Relaxed structures from a DFT study of an O vacancy near the interface of amorphous Hf0.5Zr0.5O2 on amorphous SiO2

They can include metastable forms and reference structures, such as a clean host or a free molecule. Learned potentials proposed many of the starting structures, and made any amorphous part.

A periodic cell (Hf20O149Si35Zr20, charge -2), relaxed in r2SCAN:
224
Lattice="11 0 0 0 11 0 0 0 24.4819" pbc="T T T"
O 7.301 3.858 0.102
Si 8.2 2.494 0.228
Hf 8.019 7.446 0.167
Zr 3.365 10.782 0.282
O 1.498 3.104 0.456
O 0.972 8.704 0.53
O 7.199 1.375 0.909
Hf 4.316 7.593 0.972
O 9.515 2.873 1.124
O 6.2 8.046 1.144
O 9.167 8.879 1.24
Hf 10.855 10.276 1.235
O 1.595 0.384 1.272
Zr 0.103 4.484 1.325
Zr 7.406 10.255 1.443
O 4.001 0.946 1.925
O 8.479 6.353 1.868
O 3.509 9.315 1.942
O 9.253 0.29 1.974
Zr 2.274 2.164 2.258
O 0.409 6.222 2.308
O 3.348 6.73 2.517
O 4.214 3.343 2.593
Hf 5.732 1.963 2.827
O 1.635 4.069 2.843
O 5.936 10.844 2.899
O 7.443 3.05 2.998
O 0.178 9.121 2.973
O 7.663 9.093 3.126
O 0.344 1.838 3.207
Hf 9.282 1.972 3.193
O 9.807 4.22 3.23
Zr 9.349 8.035 3.212
Hf 7.834 5.055 3.316
Hf 1.614 7.678 3.334
Zr 3.817 10.494 3.601
Zr 3.885 5.062 3.679
O 5.897 5.484 3.669
O 2.565 1.059 4.066
O 8.154 0.635 4.269
Zr 0.271 5.051 4.435
O 8.321 6.615 4.51
O 10.9 7.158 4.544
O 2.799 8.822 4.536
O 5.315 1.75 4.706
O 2.113 6.031 4.68
Zr 6.845 9.923 4.797
Hf 1.017 1.776 5.221
O 9.905 2.28 5.296
O 9.075 9.023 5.272
O 4.825 10.175 5.281
O 3.868 3.914 5.382
O 7.552 4.358 5.522
O 1.277 3.786 5.643
O 4.38 6.326 5.616
O 6.147 8.093 5.59
O 0.239 0.004 5.793
Zr 6.429 6.133 5.863
Zr 9.057 0.233 6.112
O 10.07 5.231 6.128
Hf 4.119 8.418 6.199
Zr 9.702 7.329 6.263
Hf 4.481 2.246 6.483
Hf 2.735 5.181 6.614
O 2.45 1.659 6.733
Zr 8.922 3.499 6.734
O 8.083 1.639 7.163
O 7.965 6.774 7.171
O 0.42 7.945 7.185
O 2.709 9.745 7.323
O 3.16 7.02 7.536
Zr 0.699 9.992 7.474
O 4.946 0.587 7.598
O 5.851 3.046 7.752
O 9.637 10.22 7.85
O 10.886 3.059 8.013
O 3.375 3.753 8
O 1.212 5.444 8.035
O 5.038 8.844 7.996
O 5.75 5.85 8.15
Zr 1.733 2.251 8.597
O 8.668 4.278 8.637
Zr 6.666 1.051 8.707
O 0.783 0.511 8.781
Hf 1.639 7.328 8.848
Hf 3.86 10.377 8.959
Hf 7.737 6.147 9.064
Hf 5.008 4.115 9.341
Zr 10.738 4.649 9.294
O 9.739 6.535 9.341
Hf 4.83 7.443 9.431
O 3.295 1.31 9.553
O 0.44 8.86 9.57
O 8.449 1.674 9.744
O 3.1 8.533 9.69
O 6.878 7.743 9.836
Zr 9.619 10.926 9.811
O 5.69 10.673 9.908
O 3.72 5.834 10.024
O 5.905 2.36 10.242
O 1.306 3.51 10.343
O 6.724 4.852 10.345
O 1.041 6.211 10.539
Hf 7.909 3.235 10.801
O 9.117 9.279 10.926
Zr 10.434 7.735 10.986
Zr 7.047 9.518 10.996
O 3.874 3.631 11.101
O 9.831 3.839 11.071
O 10.617 0.923 11.236
Hf 4.147 1.622 11.448
O 5.007 8.348 11.358
Hf 2.519 5.055 11.546
O 3.614 10.596 11.466
Hf 0.212 2.575 11.954
O 8.997 6.605 11.996
O 7.415 0.053 12.208
Si 4.112 9.322 12.299
O 2.312 1.866 12.417
O 7.736 2.628 12.645
O 0.45 7.825 12.678
O 5.37 1.556 12.985
O 7.292 8.235 13.048
Si 6.96 1.287 13.133
O 1.008 4.343 13.063
O 3.439 5.908 13.091
O 2.961 8.655 13.231
Si 8.415 7.085 13.396
O 5.232 9.78 13.438
Si 1.814 1.412 13.919
O 0.29 1.903 13.87
Si 0.096 7.59 14.222
Si 6.173 8.693 14.166
O 1.948 10.845 14.163
O 7.719 5.92 14.286
O 9.627 4.18 14.378
Si 4.305 6.085 14.427
O 9.495 7.82 14.373
Si 0.231 4.557 14.503
O 5.348 7.343 14.451
Si 2.316 9.345 14.547
O 7.382 0.959 14.669
O 5.062 4.66 14.68
O 0.431 6.128 14.793
O 2.778 2.146 14.98
O 0.981 8.626 15.087
Si 8.401 4.807 15.248
O 7.021 9.399 15.361
O 7.215 3.855 15.85
O 3.483 6.347 15.827
O 3.397 9.325 15.758
Si 7.604 10.872 15.811
O 0.684 3.845 15.885
Si 5.597 3.957 16.04
O 4.939 2.502 16.343
O 9.146 10.918 16.349
Si 3.4 2.022 16.459
O 9.126 5.479 16.535
O 0.298 1.393 16.96
O 6.734 0.288 17.106
O 3.166 0.549 17.058
Si 0.881 2.922 17.181
Si 3.366 9.972 17.234
O 5.065 4.863 17.299
Si 4.241 6.272 17.263
O 2.483 2.931 17.446
O 5.403 7.382 17.476
Si 9.993 0.608 17.551
O 4.741 9.826 18.012
Si 8.94 5.683 18.117
O 2.333 9.148 18.172
Si 6.185 10.402 18.314
O 9.165 1.744 18.39
O 3.166 6.575 18.435
O 7.661 6.565 18.398
O 0.146 3.465 18.524
O 7.078 9.079 18.608
O 10.22 6.433 18.732
Si 6.481 7.57 18.671
O 10.351 10.474 18.659
O 8.677 4.269 18.85
Si 9.703 3.073 19.161
Si 2.604 7.908 19.199
O 6.093 0.328 19.608
O 1.235 7.522 19.891
Si 10.703 7.136 20.098
O 5.891 7.203 20.132
Si 9.944 10.131 20.199
O 3.609 8.381 20.389
O 9.903 8.525 20.386
O 8.493 10.724 20.582
Si 7.119 0.531 20.82
O 9.786 2.891 20.778
O 7.349 2.11 20.943
Si 4.758 7.589 21.224
O 0.026 10.843 21.174
O 10.549 6.094 21.333
Si 8.493 2.895 21.765
O 4.072 6.263 21.848
O 6.39 0.025 22.148
O 7.927 4.37 22.08
O 5.459 8.569 22.32
Si 0.537 0.262 22.65
O 1.114 1.794 22.613
O 2.771 4.033 22.816
O 5.356 4.216 22.845
O 1.158 7.428 22.752
Si 10.807 6.473 22.908
Si 4.004 5.11 23.013
O 1.813 10.204 22.983
Si 6.161 9.788 23.131
O 8.717 2.142 23.19
Si 6.843 4.695 23.253
O 9.556 7.299 23.433
Si 2.193 2.662 23.499
O 6.865 6.246 23.571
Si 1.732 8.638 23.617
O 10.51 10.945 23.825
O 3.348 1.6 23.874
O 0.038 5.248 23.949
O 7.554 9.385 23.86
O 3.32 8.596 23.956
O 3.981 5.879 24.429
O 5.34 10.361 24.411

A periodic cell (Hf20O149Si35Zr20, charge -1, net moment 1 μB), relaxed in r2SCAN:
224
Lattice="11 0 0 0 11 0 0 0 24.4819" pbc="T T T"
O 7.256 3.794 0.126
Hf 7.989 7.436 0.081
Si 8.185 2.448 0.239
Zr 3.352 10.768 0.278
O 1.414 3.078 0.462
O 0.97 8.689 0.548
O 7.195 1.315 0.917
Hf 4.344 7.603 0.96
O 9.494 2.843 1.148
O 6.24 8.095 1.189
O 9.177 8.829 1.171
Hf 10.85 10.267 1.246
O 1.585 0.369 1.32
Zr 0.032 4.46 1.327
Zr 7.432 10.188 1.466
O 8.46 6.266 1.777
O 4.007 0.927 1.938
O 3.547 9.323 1.935
O 9.243 0.26 2.019
Zr 2.249 2.163 2.258
O 0.229 6.263 2.366
O 3.321 6.739 2.478
O 4.184 3.336 2.575
Hf 5.717 1.941 2.767
O 1.579 4.103 2.788
O 6.014 10.794 2.907
O 7.437 2.998 3.016
Zr 9.457 7.784 3.005
O 0.158 9.085 2.957
Hf 9.288 1.938 3.238
O 7.874 9.058 3.206
O 0.333 1.844 3.265
O 9.772 4.175 3.267
Hf 7.792 5.015 3.311
Hf 1.631 7.695 3.337
Zr 3.858 5.066 3.642
O 5.867 5.491 3.631
Zr 3.825 10.511 3.596
O 2.556 1.067 4.074
O 8.23 0.583 4.395
Zr 0.225 5.068 4.446
O 8.395 6.61 4.434
O 2.791 8.854 4.49
O 5.297 1.721 4.646
O 2.082 6.041 4.638
O 10.889 7.224 4.594
Zr 6.95 9.867 4.802
O 4.908 10.115 5.197
Hf 1.042 1.789 5.276
O 9.904 2.269 5.386
O 3.907 3.952 5.372
O 7.499 4.361 5.468
O 1.286 3.803 5.603
O 4.327 6.37 5.575
O 6.184 8.055 5.561
O 8.914 9.163 5.762
Zr 6.361 6.12 5.88
O 0.257 0.057 5.968
O 10.048 5.2 6.142
Zr 9.128 0.287 6.247
Hf 4.098 8.45 6.177
Zr 9.69 7.342 6.284
Hf 4.524 2.266 6.439
Hf 2.734 5.21 6.594
O 2.53 1.728 6.718
Zr 8.833 3.524 6.718
O 7.944 6.695 7.13
O 2.725 9.741 7.13
O 7.987 1.675 7.154
O 0.402 7.976 7.223
O 4.987 0.58 7.504
O 3.17 7.022 7.555
Zr 0.757 9.973 7.644
O 5.823 3.07 7.794
O 5.001 8.92 7.945
O 3.356 3.83 8.002
O 1.185 5.45 7.98
O 10.997 2.927 8.083
O 5.708 5.869 8.112
O 9.861 10.691 8.137
Zr 1.892 2.288 8.642
O 8.673 4.266 8.627
Zr 6.558 1.145 8.777
O 1.665 0.278 8.906
Hf 1.629 7.283 8.883
Hf 3.725 10.506 8.859
Hf 7.712 6.183 9.052
Zr 10.759 4.611 9.257
O 9.723 6.522 9.281
Hf 4.762 7.5 9.337
Hf 4.966 4.137 9.392
O 3.647 1.612 9.526
O 3.038 8.622 9.596
O 0.411 8.813 9.593
O 8.383 1.732 9.759
O 6.817 7.796 9.758
O 5.596 10.745 9.95
O 3.652 5.891 10.018
Zr 9.404 10.97 10.05
O 5.977 2.473 10.332
O 6.703 4.926 10.327
O 1.377 3.529 10.355
O 0.99 6.167 10.519
Hf 7.921 3.329 10.804
O 8.988 9.152 10.898
O 9.883 3.864 11.034
Zr 10.377 7.682 10.971
Zr 6.895 9.491 11.021
O 10.693 0.977 11.169
O 3.932 3.721 11.218
O 4.909 8.373 11.276
Hf 4.197 1.67 11.499
O 3.538 10.679 11.465
Hf 2.517 5.095 11.588
O 8.943 6.512 11.949
Hf 0.251 2.627 11.952
O 7.648 0.093 12.056
Si 4.054 9.373 12.236
O 2.336 1.917 12.437
O 7.854 2.655 12.632
O 0.445 7.742 12.642
O 5.526 1.489 12.93
O 7.252 8.179 12.976
Si 7.125 1.266 13.051
O 0.995 4.373 13.087
O 3.395 5.958 13.139
O 2.952 8.705 13.213
Si 8.379 7.033 13.344
O 5.301 9.783 13.281
Si 1.809 1.439 13.923
O 0.283 1.924 13.853
Si 6.164 8.684 14.108
Si 0.076 7.572 14.192
O 1.926 10.872 14.155
O 7.675 5.9 14.264
O 9.466 7.794 14.291
O 9.615 4.202 14.395
O 5.306 7.379 14.444
Si 0.217 4.57 14.534
Si 4.281 6.106 14.463
Si 2.284 9.37 14.53
O 7.54 0.891 14.573
O 5.041 4.679 14.696
O 0.415 6.141 14.835
O 2.771 2.156 14.994
O 0.937 8.648 15.03
Si 8.371 4.812 15.249
O 7.037 9.378 15.283
O 3.364 9.335 15.74
O 7.198 3.838 15.836
Si 7.651 10.833 15.757
O 0.665 3.838 15.906
O 3.488 6.365 15.875
Si 5.584 3.953 16.045
O 4.931 2.497 16.34
O 9.164 10.857 16.368
Si 3.393 2.02 16.474
O 9.056 5.521 16.535
O 6.719 0.268 17
O 0.295 1.375 16.961
O 3.169 0.545 17.065
Si 0.873 2.905 17.196
Si 3.365 9.966 17.225
O 5.067 4.845 17.319
Si 4.27 6.268 17.297
O 2.474 2.924 17.46
O 5.461 7.353 17.473
Si 10.002 0.575 17.562
O 4.756 9.802 17.973
Si 8.937 5.671 18.129
O 2.346 9.144 18.178
Si 6.2 10.404 18.242
O 9.159 1.706 18.397
O 0.139 3.432 18.544
O 3.217 6.589 18.482
O 7.704 6.576 18.514
O 7.102 9.093 18.568
O 10.255 6.379 18.718
Si 6.508 7.584 18.687
O 10.37 10.45 18.674
O 8.668 4.238 18.822
Si 9.687 3.044 19.162
Si 2.614 7.917 19.22
O 6.134 0.361 19.516
O 1.238 7.519 19.889
Si 10.713 7.104 20.081
O 5.88 7.255 20.14
Si 9.938 10.091 20.202
O 3.588 8.398 20.436
O 9.892 8.482 20.373
O 8.489 10.695 20.585
Si 7.109 0.505 20.775
O 9.759 2.876 20.783
O 7.329 2.078 20.967
Si 4.74 7.58 21.238
O 0.013 10.793 21.197
O 10.574 6.056 21.319
Si 8.474 2.865 21.777
O 4.065 6.234 21.839
O 7.896 4.334 22.113
O 6.324 10.962 22.06
O 5.441 8.506 22.382
O 1.103 1.777 22.606
Si 0.524 0.247 22.657
O 1.141 7.422 22.76
O 2.726 4.04 22.852
O 5.311 4.169 22.866
Si 10.799 6.456 22.887
Si 3.98 5.099 23.019
O 1.808 10.199 23.013
Si 6.135 9.78 23.109
O 8.714 2.115 23.205
Si 6.799 4.635 23.277
O 9.52 7.276 23.364
Si 2.148 2.661 23.515
O 6.806 6.188 23.607
Si 1.721 8.624 23.629
O 7.535 9.388 23.836
O 10.507 10.945 23.848
O 3.306 1.619 23.939
O 0.01 5.262 23.974
O 3.308 8.582 23.969
O 3.986 5.888 24.429
O 5.309 10.367 24.377

A periodic cell (Hf20O149Si35Zr20), relaxed in r2SCAN:
224
Lattice="11 0 0 0 11 0 0 0 24.4819" pbc="T T T"
Hf 7.973 7.431 0.051
Si 8.184 2.437 0.244
O 7.249 3.782 0.151
Zr 3.335 10.769 0.274
O 1.379 3.075 0.463
O 0.922 8.706 0.55
O 7.19 1.297 0.9
Hf 4.334 7.61 0.941
O 9.482 2.816 1.181
O 6.232 8.108 1.175
O 9.153 8.837 1.16
O 1.576 0.368 1.333
Zr 0 4.44 1.322
Hf 10.826 10.291 1.263
Zr 7.395 10.173 1.419
O 8.467 6.233 1.744
O 4.003 0.926 1.938
O 3.532 9.329 1.951
O 9.193 0.234 2.1
Zr 2.234 2.165 2.246
O 0.189 6.267 2.391
O 3.322 6.749 2.474
O 4.171 3.347 2.559
Hf 5.7 1.948 2.744
O 1.542 4.1 2.782
Zr 9.501 7.724 2.935
O 6.036 10.791 2.896
O 7.437 2.966 3.048
O 0.151 9.082 2.951
O 7.826 8.973 3.177
O 0.312 1.822 3.274
Hf 9.274 1.913 3.283
O 9.764 4.152 3.294
Hf 7.798 5.003 3.307
Hf 1.654 7.726 3.345
Zr 3.865 5.076 3.633
O 5.875 5.478 3.638
Zr 3.831 10.53 3.598
O 2.546 1.077 4.071
Zr 0.221 5.095 4.437
O 8.446 6.605 4.4
O 8.198 0.514 4.549
O 2.785 8.881 4.506
O 5.253 1.704 4.614
O 2.08 6.054 4.624
O 10.895 7.271 4.608
Zr 6.986 9.787 4.726
O 4.963 10.08 5.155
Hf 1.061 1.81 5.282
O 9.913 2.251 5.403
O 3.922 3.963 5.367
O 7.518 4.364 5.469
O 6.209 8.023 5.541
O 1.286 3.816 5.587
O 4.321 6.383 5.561
Zr 6.345 6.091 5.9
O 8.783 9.257 5.896
O 0.288 0.086 6.047
O 10.064 5.234 6.158
Hf 4.108 8.457 6.176
Zr 9.233 0.305 6.33
Zr 9.695 7.349 6.282
Hf 4.534 2.269 6.428
Hf 2.738 5.216 6.586
O 2.551 1.738 6.718
Zr 8.847 3.539 6.728
O 7.952 6.686 7.116
O 2.749 9.761 7.125
O 8.027 1.679 7.169
O 0.39 7.975 7.233
O 5.035 0.576 7.475
O 3.175 7.027 7.544
Zr 0.799 9.953 7.723
O 5.841 3.077 7.78
O 5.025 8.92 7.929
O 3.368 3.839 7.992
O 1.199 5.444 7.98
O 0.012 2.924 8.069
O 5.71 5.871 8.093
O 9.907 10.69 8.209
Zr 1.913 2.295 8.65
O 8.68 4.27 8.626
Zr 6.566 1.175 8.777
O 1.716 0.287 8.938
Hf 1.659 7.251 8.908
Hf 3.767 10.516 8.857
Hf 7.728 6.194 9.046
Zr 10.77 4.606 9.259
O 9.734 6.519 9.275
Hf 4.77 7.501 9.323
Hf 4.968 4.139 9.386
O 3.702 1.636 9.504
O 3.058 8.635 9.573
O 0.454 8.787 9.608
O 6.826 7.809 9.738
O 8.389 1.753 9.775
O 5.631 10.749 9.944
O 3.627 5.909 10
Zr 9.392 -0.001 10.116
O 5.996 2.498 10.334
O 6.702 4.95 10.314
O 1.39 3.521 10.351
O 0.984 6.145 10.527
Hf 7.925 3.358 10.816
O 8.991 9.143 10.88
O 9.896 3.864 11.03
Zr 10.384 7.671 10.977
Zr 6.89 9.467 11.03
O 10.742 0.972 11.167
O 3.944 3.737 11.211
O 4.915 8.369 11.257
O 3.563 10.685 11.437
Hf 4.209 1.682 11.498
Hf 2.522 5.097 11.604
O 8.946 6.499 11.937
O 7.707 0.104 11.998
Hf 0.264 2.636 11.962
Si 4.067 9.38 12.22
O 2.354 1.929 12.437
O 7.875 2.655 12.63
O 0.463 7.726 12.634
O 5.559 1.464 12.896
Si 7.161 1.253 13.024
O 7.263 8.168 12.961
O 1.007 4.375 13.089
O 3.403 5.966 13.136
O 2.972 8.718 13.202
O 5.341 9.78 13.239
Si 8.389 7.02 13.338
O 0.295 1.923 13.848
Si 1.823 1.445 13.926
Si 6.177 8.675 14.099
O 1.944 10.877 14.138
Si 0.091 7.569 14.188
O 7.68 5.895 14.258
O 9.48 7.789 14.271
O 9.623 4.207 14.382
O 5.309 7.381 14.434
O 7.573 0.852 14.536
Si 0.223 4.572 14.541
Si 4.287 6.105 14.466
Si 2.3 9.377 14.524
O 5.043 4.678 14.693
O 0.429 6.141 14.838
O 2.778 2.167 14.996
O 0.951 8.654 15.015
Si 8.375 4.805 15.246
O 7.053 9.361 15.27
O 3.379 9.342 15.732
Si 7.663 10.819 15.745
O 7.2 3.831 15.826
O 0.663 3.831 15.907
O 3.487 6.368 15.87
Si 5.586 3.954 16.047
O 4.927 2.502 16.35
O 9.165 10.851 16.375
Si 3.389 2.025 16.482
O 9.065 5.509 16.529
O 6.705 0.265 16.962
O 0.286 1.376 16.972
O 3.149 0.546 17.057
Si 0.865 2.905 17.206
Si 3.362 9.97 17.222
O 5.076 4.858 17.314
Si 4.259 6.27 17.299
O 2.466 2.926 17.467
O 5.428 7.375 17.486
Si 9.993 0.577 17.573
O 4.747 9.826 17.983
Si 8.924 5.675 18.122
O 2.344 9.131 18.162
Si 6.196 10.422 18.224
O 9.143 1.71 18.399
O 0.122 3.44 18.545
O 3.193 6.57 18.479
O 7.686 6.587 18.473
O 7.093 9.109 18.56
O 10.237 6.385 18.719
Si 6.498 7.6 18.68
O 10.354 10.455 18.692
O 8.649 4.246 18.825
Si 9.669 3.052 19.159
Si 2.6 7.907 19.209
O 6.148 0.404 19.48
O 1.222 7.532 19.888
Si 10.7 7.107 20.079
O 5.894 7.267 20.146
Si 9.912 10.088 20.213
O 3.581 8.38 20.425
O 9.872 8.479 20.385
O 8.464 10.69 20.601
Si 7.086 0.506 20.768
O 9.737 2.881 20.782
O 7.305 2.072 21.009
Si 4.731 7.562 21.227
O 10.977 10.79 21.221
O 10.572 6.052 21.317
Si 8.463 2.867 21.785
O 4.066 6.208 21.822
O 6.261 10.931 22.02
O 7.878 4.331 22.133
O 5.401 8.474 22.406
O 1.081 1.785 22.607
Si 0.492 0.261 22.669
O 1.132 7.419 22.774
O 2.703 4.044 22.86
O 5.289 4.148 22.901
Si 10.79 6.45 22.883
Si 3.965 5.094 23.017
O 1.775 10.212 23.029
Si 6.103 9.765 23.088
O 8.73 2.127 23.217
Si 6.78 4.617 23.297
O 9.51 7.273 23.355
Si 2.123 2.666 23.515
O 6.779 6.172 23.628
Si 1.685 8.636 23.637
O 7.516 9.383 23.804
O 10.484 10.979 23.879
O 3.278 1.627 23.962
O 10.988 5.263 23.985
O 3.271 8.602 23.987
O 3.964 5.904 24.419
O 5.301 10.359 24.376

A periodic cell (Hf20O149Si35Zr20, charge -2), relaxed in r2SCAN:
224
Lattice="11 0 0 0 11 0 0 0 24.4819" pbc="T T T"
O 7.27 3.814 0.099
Hf 8 7.444 0.103
Si 8.194 2.465 0.23
Zr 3.363 10.772 0.282
O 1.447 3.084 0.458
O 0.997 8.692 0.537
O 7.206 1.338 0.915
Hf 4.346 7.604 0.972
O 9.507 2.865 1.123
O 6.24 8.081 1.185
O 9.202 8.829 1.17
Hf 10.866 10.262 1.238
O 1.592 0.38 1.296
Zr 0.058 4.47 1.33
Zr 7.46 10.214 1.492
O 8.456 6.29 1.793
O 4.011 0.935 1.931
O 3.553 9.323 1.927
O 9.273 0.28 1.98
Zr 2.261 2.16 2.267
O 0.265 6.265 2.338
O 3.324 6.734 2.483
O 4.196 3.335 2.583
Hf 5.732 1.938 2.778
O 1.601 4.104 2.792
O 6 10.802 2.892
O 7.436 3.028 2.99
Zr 9.446 7.826 3.039
O 0.177 9.098 2.955
O 0.345 1.853 3.245
Hf 9.287 1.956 3.224
O 9.78 4.199 3.242
O 7.902 9.105 3.202
Hf 7.793 5.032 3.317
Hf 1.627 7.686 3.339
O 5.864 5.502 3.636
Zr 3.852 10.502 3.603
Zr 3.859 5.062 3.652
O 2.562 1.054 4.07
O 8.207 0.629 4.319
Zr 0.231 5.056 4.449
O 8.382 6.619 4.449
O 2.812 8.838 4.485
O 2.085 6.034 4.646
O 10.896 7.203 4.577
O 5.299 1.724 4.653
Zr 6.949 9.882 4.847
O 4.89 10.138 5.239
Hf 1.023 1.775 5.256
O 9.9 2.299 5.345
O 3.897 3.945 5.378
O 7.503 4.36 5.464
O 1.286 3.797 5.612
O 4.323 6.356 5.59
O 6.169 8.051 5.595
O 8.961 9.117 5.68
O 0.25 0.034 5.898
Zr 6.361 6.119 5.886
O 10.053 5.194 6.131
Zr 9.05 0.289 6.217
Hf 4.103 8.445 6.182
Zr 9.68 7.34 6.271
Hf 4.506 2.256 6.436
Hf 2.727 5.205 6.601
O 2.505 1.722 6.711
Zr 8.848 3.523 6.71
O 7.944 6.689 7.144
O 2.715 9.72 7.14
O 7.979 1.706 7.164
O 0.397 7.977 7.216
O 4.931 0.586 7.535
O 3.165 7.017 7.569
Zr 0.733 9.985 7.568
O 5.8 3.059 7.791
O 3.338 3.821 8.012
O 1.172 5.457 7.988
O 4.985 8.917 7.969
O 10.98 2.935 8.088
O 5.701 5.86 8.127
O 9.843 10.68 8.094
Zr 1.87 2.278 8.629
O 8.671 4.261 8.636
Zr 6.562 1.109 8.748
O 1.625 0.268 8.873
Hf 1.606 7.305 8.87
Hf 3.694 10.496 8.869
Hf 7.702 6.168 9.057
Zr 10.751 4.615 9.264
O 9.71 6.516 9.31
Hf 4.962 4.123 9.389
Hf 4.755 7.496 9.351
O 3.593 1.593 9.549
O 3.023 8.607 9.622
O 0.379 8.823 9.592
O 8.378 1.698 9.759
O 6.811 7.777 9.78
O 3.666 5.874 10.034
O 5.582 10.741 9.951
Zr 9.425 10.938 10.005
O 5.961 2.446 10.317
O 6.7 4.901 10.333
O 1.367 3.533 10.36
O 0.994 6.181 10.523
Hf 7.914 3.298 10.79
O 8.987 9.156 10.923
O 9.869 3.854 11.042
Zr 10.374 7.686 10.976
Zr 6.901 9.503 11.012
O 10.68 0.971 11.158
O 3.925 3.707 11.223
O 4.907 8.373 11.295
Hf 4.192 1.661 11.496
O 3.526 10.671 11.485
Hf 2.516 5.089 11.576
Hf 0.241 2.616 11.941
O 8.947 6.519 11.98
O 7.59 0.071 12.116
Si 4.044 9.366 12.25
O 2.326 1.907 12.438
O 7.836 2.646 12.631
O 0.431 7.76 12.659
O 5.495 1.511 12.962
O 7.243 8.187 12.998
Si 7.092 1.274 13.075
O 0.984 4.367 13.085
O 3.388 5.949 13.144
O 2.935 8.692 13.219
O 5.262 9.784 13.322
Si 8.373 7.045 13.363
Si 1.795 1.429 13.918
O 0.273 1.921 13.853
Si 6.15 8.691 14.121
Si 0.063 7.573 14.204
O 1.897 10.861 14.161
O 7.67 5.909 14.285
O 9.456 7.803 14.321
O 9.605 4.193 14.404
Si 0.208 4.564 14.526
Si 4.276 6.104 14.462
O 5.301 7.376 14.459
Si 2.27 9.363 14.533
O 7.509 0.923 14.609
O 5.04 4.679 14.701
O 0.399 6.135 14.834
O 2.763 2.135 14.996
O 0.934 8.634 15.055
Si 8.368 4.814 15.257
O 7.018 9.394 15.299
O 3.356 9.338 15.74
O 7.196 3.841 15.85
Si 7.641 10.846 15.77
O 0.666 3.837 15.9
O 3.484 6.359 15.88
Si 5.582 3.951 16.047
O 4.931 2.491 16.335
O 9.165 10.861 16.36
Si 3.394 2.014 16.469
O 9.062 5.518 16.542
O 6.738 0.274 17.039
O 0.302 1.373 16.954
O 3.179 0.545 17.082
Si 0.878 2.904 17.186
Si 3.369 9.965 17.224
O 5.058 4.834 17.325
Si 4.271 6.262 17.297
O 2.478 2.924 17.453
O 5.472 7.337 17.471
Si 10.007 0.574 17.552
O 4.767 9.787 17.958
Si 8.947 5.668 18.136
O 2.351 9.147 18.182
Si 6.203 10.391 18.259
O 9.169 1.706 18.391
O 0.149 3.429 18.538
O 3.224 6.592 18.485
O 7.711 6.566 18.527
O 7.105 9.078 18.576
O 10.263 6.382 18.72
Si 6.511 7.57 18.691
O 10.378 10.448 18.662
O 8.681 4.234 18.827
Si 9.7 3.04 19.161
Si 2.622 7.921 19.223
O 6.117 0.326 19.548
O 1.247 7.518 19.889
Si 10.721 7.106 20.085
O 5.876 7.24 20.139
Si 9.953 10.097 20.195
O 3.598 8.409 20.432
O 9.904 8.488 20.369
O 8.501 10.698 20.569
Si 7.122 0.506 20.782
O 9.778 2.871 20.779
O 7.349 2.084 20.932
Si 4.748 7.593 21.244
O 0.031 10.804 21.179
O 10.578 6.06 21.319
Si 8.484 2.868 21.765
O 4.065 6.256 21.849
O 7.909 4.34 22.084
O 6.369 10.993 22.093
O 5.467 8.539 22.355
Si 0.545 0.245 22.648
O 1.119 1.778 22.602
O 1.15 7.427 22.749
O 2.747 4.039 22.841
O 5.33 4.191 22.838
Si 10.807 6.46 22.893
Si 3.993 5.106 23.02
O 1.827 10.195 22.991
Si 6.157 9.793 23.122
O 8.71 2.116 23.19
Si 6.819 4.657 23.254
O 9.53 7.277 23.368
Si 2.17 2.659 23.512
O 6.833 6.211 23.574
Si 1.744 8.624 23.617
O 10.521 10.931 23.827
O 3.331 1.612 23.909
O 7.549 9.394 23.852
O 0.029 5.259 23.963
O 3.33 8.573 23.953
O 4.003 5.882 24.433
O 5.316 10.373 24.376
